Relaxed structures from a DFT study of B on C's site at the Frank partial of interstitial type in C (Fd-3m)

They can include metastable forms and reference structures, such as a clean host or a free molecule. Learned potentials proposed many of the starting structures, and made any amorphous part.

The defect in the perfect supercell (BC575, charge +1), relaxed in r2SCAN:
576
Lattice="13.0796 -12.3316 0 13.0796 12.3316 0 0 0 10.0687" pbc="T T T"
C 13.08 -10.79 -0.001
C 14.532 -10.278 0
C 10.173 -8.733 -0.001
C 14.532 -8.735 0
C 11.626 -8.222 0
C 15.985 -8.224 0.001
C 11.626 -6.679 0
C 15.984 -6.681 0.001
C 8.719 -6.167 0
C 13.079 -6.167 0.001
C 17.436 -6.17 0.003
C 8.72 -4.623 -0.001
C 13.078 -4.624 0
C 17.431 -4.624 0.006
C 5.813 -4.112 0
C 10.172 -4.112 0.001
C 14.531 -4.112 0.001
C 18.879 -4.121 0.001
C 5.814 -2.569 -0.001
C 10.173 -2.568 0
C 14.532 -2.569 0
C 2.907 -2.057 0
C 7.266 -2.057 0.001
C 11.626 -2.057 0.001
C 15.985 -2.057 0.001
C 2.907 -0.514 -0.001
C 7.267 -0.513 0
C 11.626 -0.514 0
C 15.986 -0.514 0
C 20.345 -0.507 0.001
C 0 -0.001 0
C 4.36 -0.002 0.001
C 8.72 -0.002 0.001
C 13.079 -0.001 0.001
C 17.439 -0.002 0
C 21.799 -0.002 -0.001
C 4.36 1.541 0
C 8.72 1.543 0.001
C 13.08 1.541 0
C 5.813 2.053 0.002
C 10.173 2.053 0.002
C 14.533 2.054 0
C 18.892 2.053 0
C 23.253 2.054 -0.001
C 5.813 3.597 0.001
C 10.174 3.597 0.001
C 14.533 3.596 -0.001
C 7.266 4.109 0.003
C 11.627 4.109 0.001
C 15.986 4.109 0
C 20.346 4.109 0
C 7.267 5.656 0
C 11.627 5.652 0
C 8.725 6.159 0.013
C 13.08 6.164 0
C 17.44 6.164 0
C 8.739 7.699 0.029
C 10.177 8.212 0.011
C 14.534 8.219 -0.001
C 11.625 10.274 -0.001
C 12.353 -10.278 1.258
C 12.353 -8.735 1.258
C 16.712 -8.735 1.259
C 9.446 -8.222 1.258
C 13.805 -8.223 1.259
C 9.446 -6.679 1.258
C 13.805 -6.68 1.259
C 18.166 -6.68 1.259
C 6.54 -6.168 1.258
C 10.899 -6.167 1.259
C 15.257 -6.168 1.26
C 6.54 -4.624 1.258
C 10.899 -4.624 1.259
C 15.256 -4.625 1.261
C 19.62 -4.625 1.256
C 7.993 -4.112 1.259
C 12.352 -4.112 1.26
C 16.706 -4.114 1.262
C 21.079 -4.121 1.268
C 3.634 -2.569 1.258
C 7.993 -2.568 1.258
C 12.352 -2.569 1.259
C 16.712 -2.57 1.259
C 21.074 -2.57 1.254
C 5.087 -2.057 1.259
C 9.446 -2.057 1.259
C 13.805 -2.057 1.26
C 18.166 -2.059 1.258
C 22.525 -2.059 1.257
C 0.727 -0.514 1.257
C 5.087 -0.514 1.258
C 9.447 -0.513 1.259
C 13.806 -0.514 1.259
C 18.166 -0.514 1.257
C 22.526 -0.513 1.256
C 2.18 -0.001 1.259
C 6.54 -0.002 1.26
C 10.899 -0.002 1.26
C 15.259 -0.002 1.259
C 19.618 -0.001 1.259
C 23.979 -0.002 1.258
C 2.18 1.541 1.258
C 6.54 1.541 1.259
C 10.9 1.541 1.259
C 15.26 1.541 1.258
C 19.619 1.544 1.257
C 23.98 1.542 1.257
C 3.633 2.053 1.26
C 7.993 2.053 1.26
C 12.353 2.054 1.26
C 16.713 2.054 1.258
C 21.072 2.054 1.258
C 7.994 3.597 1.26
C 12.354 3.596 1.258
C 16.713 3.596 1.258
C 21.073 3.598 1.257
C 5.086 4.108 1.26
C 9.448 4.104 1.264
C 13.807 4.109 1.259
C 18.166 4.109 1.258
C 9.449 5.645 1.262
C 13.807 5.652 1.258
C 18.167 5.652 1.257
C 6.539 6.163 1.26
C 10.902 6.163 1.261
C 15.26 6.164 1.258
C 10.909 7.709 1.26
C 15.261 7.707 1.257
C 12.357 8.219 1.262
C 16.713 8.22 1.258
C 12.354 9.762 1.257
C 13.806 10.275 1.258
C 13.08 -10.79 2.516
C 14.533 -10.278 2.518
C 10.173 -8.734 2.516
C 14.533 -8.735 2.517
C 11.626 -8.222 2.517
C 15.985 -8.223 2.518
C 7.267 -6.679 2.516
C 11.626 -6.679 2.517
C 15.986 -6.68 2.518
C 8.719 -6.167 2.517
C 13.078 -6.167 2.518
C 17.438 -6.168 2.519
C 8.72 -4.624 2.517
C 13.078 -4.624 2.518
C 17.438 -4.625 2.518
C 5.813 -4.112 2.517
C 10.172 -4.112 2.518
C 14.53 -4.112 2.519
C 18.892 -4.115 2.518
C 5.814 -2.569 2.517
C 10.173 -2.569 2.517
C 14.532 -2.57 2.518
C 18.894 -2.57 2.515
C 23.254 -2.569 2.515
C 2.907 -2.057 2.517
C 7.266 -2.057 2.518
C 11.626 -2.057 2.518
C 15.985 -2.057 2.518
C 20.346 -2.059 2.516
C 2.907 -0.514 2.517
C 7.267 -0.514 2.517
C 11.627 -0.514 2.518
C 15.986 -0.515 2.517
C 20.346 -0.513 2.515
C 24.707 -0.514 2.515
C 0 -0.001 2.517
C 4.36 -0.002 2.518
C 8.72 -0.002 2.518
C 13.079 -0.001 2.518
C 17.439 -0.002 2.517
C 21.799 -0.002 2.516
C 4.36 1.541 2.517
C 8.72 1.541 2.518
C 13.08 1.541 2.517
C 17.44 1.541 2.516
C 21.8 1.542 2.515
C 5.813 2.053 2.519
C 10.174 2.052 2.52
C 14.533 2.054 2.518
C 18.892 2.054 2.517
C 23.252 2.054 2.517
C 5.813 3.596 2.518
C 10.175 3.594 2.519
C 14.534 3.596 2.517
C 18.893 3.597 2.516
C 7.266 4.108 2.519
C 11.627 4.108 2.519
C 15.986 4.109 2.517
C 20.346 4.109 2.517
C 7.267 5.652 2.518
C 11.629 5.651 2.517
C 15.987 5.652 2.516
C 8.72 6.162 2.521
C 13.081 6.164 2.518
C 17.44 6.164 2.517
C 8.719 7.709 2.522
C 13.084 7.707 2.517
C 17.441 7.707 2.516
C 10.174 8.219 2.518
C 14.535 8.22 2.518
C 14.534 9.762 2.516
C 11.627 10.275 2.516
C 12.353 -10.277 3.776
C 12.353 -8.735 3.775
C 16.713 -8.735 3.776
C 9.446 -8.222 3.775
C 13.806 -8.222 3.776
C 9.446 -6.679 3.775
C 13.806 -6.68 3.776
C 18.166 -6.68 3.776
C 6.54 -6.167 3.775
C 10.899 -6.167 3.776
C 15.258 -6.167 3.777
C 6.54 -4.624 3.775
C 10.899 -4.624 3.776
C 15.258 -4.625 3.776
C 19.62 -4.624 3.776
C 7.993 -4.112 3.776
C 12.351 -4.112 3.777
C 16.712 -4.113 3.777
C 21.074 -4.114 3.777
C 3.634 -2.569 3.775
C 7.993 -2.569 3.776
C 12.353 -2.569 3.776
C 16.713 -2.57 3.775
C 21.074 -2.569 3.773
C 5.087 -2.057 3.776
C 9.446 -2.057 3.777
C 13.805 -2.056 3.777
C 18.166 -2.058 3.776
C 22.526 -2.057 3.775
C 0.728 -0.514 3.775
C 5.087 -0.514 3.776
C 9.447 -0.514 3.776
C 13.806 -0.514 3.776
C 18.167 -0.515 3.774
C 22.527 -0.513 3.773
C 2.18 -0.001 3.776
C 6.54 -0.002 3.777
C 10.9 -0.002 3.777
C 15.259 -0.001 3.776
C 19.619 -0.002 3.775
C 23.979 -0.001 3.775
C 2.18 1.541 3.775
C 6.54 1.541 3.776
C 10.901 1.541 3.776
C 15.26 1.541 3.775
C 19.62 1.542 3.774
C 23.98 1.542 3.774
C 3.633 2.054 3.776
C 7.993 2.053 3.777
C 12.353 2.054 3.777
C 16.712 2.054 3.776
C 21.072 2.054 3.775
C 7.994 3.597 3.777
C 12.354 3.596 3.776
C 16.713 3.596 3.775
C 21.073 3.598 3.774
C 5.086 4.109 3.777
C 9.447 4.107 3.778
C 13.807 4.109 3.776
C 18.166 4.109 3.775
C 9.447 5.652 3.776
C 13.808 5.651 3.775
C 18.167 5.652 3.775
C 6.539 6.163 3.778
C 10.9 6.164 3.777
C 15.261 6.164 3.776
C 10.903 7.708 3.774
C 15.263 7.707 3.774
C 12.355 8.22 3.776
C 16.714 8.22 3.776
C 12.355 9.763 3.774
C 13.807 10.275 3.775
C 13.08 -10.79 5.033
C 14.533 -10.277 5.035
C 10.173 -8.734 5.033
C 14.533 -8.735 5.034
C 11.626 -8.222 5.034
C 15.986 -8.222 5.035
C 7.267 -6.679 5.033
C 11.626 -6.679 5.034
C 15.986 -6.68 5.035
C 8.719 -6.167 5.034
C 13.078 -6.167 5.035
C 17.439 -6.168 5.036
C 8.72 -4.623 5.034
C 13.078 -4.624 5.034
C 17.439 -4.625 5.035
C 5.813 -4.112 5.034
C 10.172 -4.112 5.035
C 14.53 -4.112 5.035
C 18.893 -4.114 5.037
C 5.814 -2.569 5.034
C 10.173 -2.568 5.035
C 14.533 -2.569 5.034
C 18.894 -2.57 5.034
C 23.255 -2.568 5.032
C 2.907 -2.056 5.034
C 7.266 -2.057 5.035
C 11.626 -2.056 5.035
C 15.986 -2.057 5.035
C 20.347 -2.057 5.035
C 2.907 -0.514 5.034
C 7.267 -0.513 5.035
C 11.627 -0.514 5.035
C 15.986 -0.514 5.034
C 20.346 -0.512 5.032
C 24.707 -0.513 5.032
C 0 -0.001 5.034
C 4.36 -0.002 5.035
C 8.72 -0.002 5.036
C 13.079 -0.001 5.035
C 17.439 -0.002 5.034
C 21.799 -0.001 5.033
C 4.36 1.541 5.035
C 8.72 1.542 5.035
C 13.08 1.541 5.034
C 17.44 1.541 5.033
C 21.8 1.543 5.032
C 5.813 2.054 5.036
C 10.173 2.053 5.036
C 14.533 2.054 5.035
C 18.892 2.055 5.033
C 23.252 2.054 5.034
C 5.813 3.597 5.035
C 10.175 3.596 5.034
C 14.534 3.596 5.034
C 18.893 3.598 5.033
C 7.266 4.109 5.036
C 11.627 4.109 5.035
C 15.986 4.109 5.034
C 20.346 4.109 5.034
C 7.267 5.653 5.035
C 11.629 5.652 5.033
C 15.987 5.652 5.033
C 8.72 6.163 5.036
C 13.081 6.165 5.034
C 17.44 6.164 5.034
C 8.72 7.71 5.026
C 13.085 7.708 5.032
C 17.441 7.707 5.033
C 10.175 8.22 5.034
C 14.535 8.22 5.033
C 14.535 9.762 5.033
C 11.627 10.275 5.034
C 12.353 -10.277 6.293
C 12.353 -8.734 6.292
C 16.713 -8.735 6.293
C 9.446 -8.222 6.293
C 13.806 -8.222 6.293
C 9.446 -6.678 6.292
C 13.806 -6.68 6.293
C 18.166 -6.679 6.294
C 6.54 -6.167 6.293
C 10.899 -6.167 6.293
C 15.258 -6.167 6.294
C 6.54 -4.624 6.292
C 10.899 -4.623 6.293
C 15.256 -4.624 6.292
C 19.621 -4.623 6.295
C 7.993 -4.112 6.293
C 12.352 -4.112 6.294
C 16.707 -4.113 6.293
C 21.08 -4.118 6.289
C 3.634 -2.569 6.292
C 7.993 -2.568 6.293
C 12.353 -2.569 6.293
C 16.712 -2.569 6.292
C 21.075 -2.567 6.291
C 5.087 -2.057 6.293
C 9.446 -2.057 6.294
C 13.806 -2.056 6.294
C 18.167 -2.058 6.295
C 22.526 -2.058 6.293
C 0.728 -0.514 6.292
C 5.087 -0.514 6.293
C 9.447 -0.513 6.293
C 13.806 -0.514 6.293
C 18.166 -0.513 6.291
C 22.527 -0.512 6.29
C 2.18 -0.001 6.293
C 6.54 -0.002 6.294
C 10.9 -0.001 6.294
C 15.259 -0.001 6.293
C 19.618 0.002 6.29
C 23.98 -0.001 6.292
C 2.18 1.541 6.293
C 6.54 1.542 6.293
C 10.9 1.542 6.293
C 15.26 1.541 6.292
C 19.619 1.545 6.29
C 23.98 1.543 6.291
C 3.633 2.054 6.294
C 7.993 2.053 6.295
C 12.353 2.054 6.294
C 16.713 2.054 6.293
C 21.072 2.055 6.292
C 7.994 3.598 6.294
C 12.354 3.597 6.293
C 16.713 3.597 6.292
C 21.073 3.599 6.291
C 5.086 4.109 6.295
C 9.447 4.106 6.294
C 13.807 4.109 6.293
C 18.166 4.109 6.292
C 9.449 5.649 6.29
C 13.808 5.652 6.292
C 18.167 5.652 6.292
C 6.54 6.165 6.296
C 10.901 6.164 6.293
C 15.26 6.165 6.293
C 10.911 7.71 6.287
C 15.261 7.707 6.292
C 12.358 8.22 6.289
C 16.714 8.22 6.293
C 12.355 9.763 6.29
C 13.807 10.276 6.292
C 17.432 -4.623 7.546
C 23.254 -2.567 7.548
C 20.344 -0.504 7.543
C 24.707 -0.512 7.549
C 21.8 1.545 7.549
C 8.723 6.163 7.549
C 8.742 7.705 7.515
C 13.082 7.707 7.55
C 10.177 8.214 7.542
C 13.08 -10.79 7.55
C 14.533 -10.278 7.552
C 10.173 -8.733 7.55
C 14.533 -8.735 7.551
C 11.626 -8.222 7.551
C 15.985 -8.223 7.552
C 7.267 -6.678 7.551
C 11.626 -6.679 7.551
C 15.985 -6.68 7.552
C 8.719 -6.167 7.551
C 13.079 -6.167 7.552
C 17.437 -6.169 7.553
C 8.72 -4.623 7.551
C 13.079 -4.624 7.551
C 5.813 -4.112 7.551
C 10.172 -4.112 7.552
C 14.531 -4.112 7.552
C 18.881 -4.119 7.556
C 5.814 -2.569 7.551
C 10.173 -2.568 7.552
C 14.532 -2.569 7.551
C 18.894 -2.569 7.551
C 2.907 -2.057 7.551
C 7.266 -2.057 7.552
C 11.626 -2.057 7.553
C 15.986 -2.057 7.552
C 20.348 -2.051 7.554
C 2.907 -0.514 7.551
C 7.267 -0.513 7.552
C 11.627 -0.513 7.552
C 15.986 -0.514 7.551
C 0 -0.001 7.551
C 4.36 -0.002 7.552
C 8.72 -0.002 7.553
C 13.079 -0.001 7.552
C 17.439 -0.002 7.551
C 21.8 -0.001 7.55
C 4.36 1.541 7.552
C 8.72 1.543 7.552
C 13.08 1.541 7.552
C 17.439 1.542 7.55
C 5.813 2.053 7.553
C 10.173 2.053 7.553
C 14.533 2.054 7.552
C 18.892 2.054 7.551
C 23.253 2.055 7.551
C 5.813 3.598 7.553
C 10.174 3.598 7.552
C 14.533 3.596 7.551
C 18.893 3.598 7.55
C 7.266 4.11 7.554
C 11.627 4.109 7.553
C 15.986 4.109 7.551
C 20.346 4.109 7.551
C 7.267 5.658 7.553
C 11.627 5.653 7.551
C 15.987 5.652 7.551
C 13.08 6.165 7.551
C 17.44 6.164 7.551
C 17.44 7.707 7.551
C 14.534 8.22 7.551
C 14.534 9.762 7.55
C 11.626 10.275 7.55
C 12.354 -10.277 8.81
C 12.353 -8.734 8.809
C 16.711 -8.737 8.811
C 9.446 -8.223 8.81
C 13.806 -8.222 8.811
C 9.446 -6.678 8.809
C 13.806 -6.679 8.81
C 18.162 -6.686 8.811
C 6.54 -6.168 8.81
C 10.899 -6.167 8.81
C 15.258 -6.167 8.811
C 19.608 -6.172 8.814
C 6.54 -4.624 8.809
C 10.899 -4.624 8.81
C 15.257 -4.624 8.81
C 19.582 -4.631 8.81
C 7.993 -4.112 8.81
C 12.352 -4.112 8.811
C 16.709 -4.113 8.812
B 21.07 -4.126 8.817
C 3.634 -2.569 8.809
C 7.993 -2.568 8.81
C 12.353 -2.569 8.81
C 16.712 -2.569 8.81
C 21.075 -2.521 8.803
C 5.087 -2.057 8.81
C 9.446 -2.057 8.811
C 13.806 -2.057 8.811
C 18.166 -2.059 8.81
C 22.523 -2.052 8.809
C 0.727 -0.514 8.809
C 5.087 -0.514 8.81
C 9.447 -0.513 8.81
C 13.806 -0.514 8.81
C 18.166 -0.514 8.809
C 22.532 -0.504 8.807
C 2.18 -0.002 8.81
C 6.54 -0.002 8.811
C 10.9 -0.002 8.811
C 15.259 -0.001 8.811
C 19.619 -0.002 8.809
C 23.981 0.002 8.809
C 2.18 1.541 8.81
C 6.54 1.543 8.811
C 10.9 1.542 8.811
C 15.26 1.541 8.81
C 19.619 1.544 8.808
C 23.981 1.545 8.809
C 3.632 2.052 8.811
C 7.993 2.054 8.812
C 12.353 2.054 8.811
C 16.713 2.054 8.81
C 21.073 2.053 8.809
C 7.993 3.6 8.811
C 12.353 3.597 8.81
C 16.713 3.597 8.809
C 21.073 3.599 8.809
C 5.082 4.104 8.812
C 9.447 4.109 8.813
C 13.806 4.109 8.81
C 18.166 4.109 8.81
C 9.446 5.657 8.811
C 13.807 5.652 8.809
C 18.166 5.652 8.809
C 10.899 6.165 8.811
C 15.26 6.164 8.81
C 10.899 7.708 8.809
C 15.261 7.707 8.809
C 12.352 8.219 8.809
C 16.713 8.22 8.81
C 12.352 9.762 8.808
C 13.806 10.275 8.809
C 7.267 -6.679 10.068
C 18.893 -2.57 10.066
C 23.252 -2.569 10.066
C 20.347 -2.057 10.066
C 24.707 -0.513 10.067
C 17.439 1.541 10.067
C 21.8 1.544 10.067
C 18.893 3.598 10.067
C 15.987 5.652 10.068
C 13.081 7.707 10.068
C 17.44 7.707 10.068
C 14.533 9.762 10.067
